Relaxed structures: Im-3m Ta(100) on Fm-3m TiC(100)

4 cells of Ta(100) on 5 of TiC(100), with [010] along [01-3]; the film is strained by +3.8% and +3.8% in the plane and −5.1% along its normal. The learned potential PET-MAD placed the film on the substrate, for up to three pairs of terminations. DFT then relaxed up to 6 Å on each side of the interface, with the rest of the substrate held and the rest of the film rigid, and the same atoms of each slab alone.

The strained slab of Im-3m Ta(100) alone (Ta28), relaxed in r2SCAN+rVV10:
28
Lattice="3.0589 6.1178 0 -6.1178 3.0589 0 0 0 22.4" pbc="T T F"
Ta -0.781 3.84 6.703
Ta -3.839 5.366 6.703
Ta 0.75 6.896 6.703
Ta -2.31 8.428 6.703
Ta -0.016 1.544 8.039
Ta -3.074 3.073 8.039
Ta 1.514 4.603 8.039
Ta -1.545 6.133 8.039
Ta -0.78 3.838 9.688
Ta -3.839 5.368 9.688
Ta 0.75 6.897 9.688
Ta -2.309 8.427 9.688
Ta -0.015 1.544 11.2
Ta -3.074 3.073 11.2
Ta 1.514 4.603 11.2
Ta -1.544 6.132 11.2
Ta -0.779 3.838 12.786
Ta -3.838 5.367 12.786
Ta 0.75 6.897 12.786
Ta -2.309 8.426 12.786
Ta -0.019 1.541 14.409
Ta -3.078 3.07 14.409
Ta 1.51 4.6 14.409
Ta -1.549 6.129 14.409
Ta -0.785 3.834 15.747
Ta -3.844 5.363 15.747
Ta 0.744 6.893 15.747
Ta -2.315 8.422 15.747
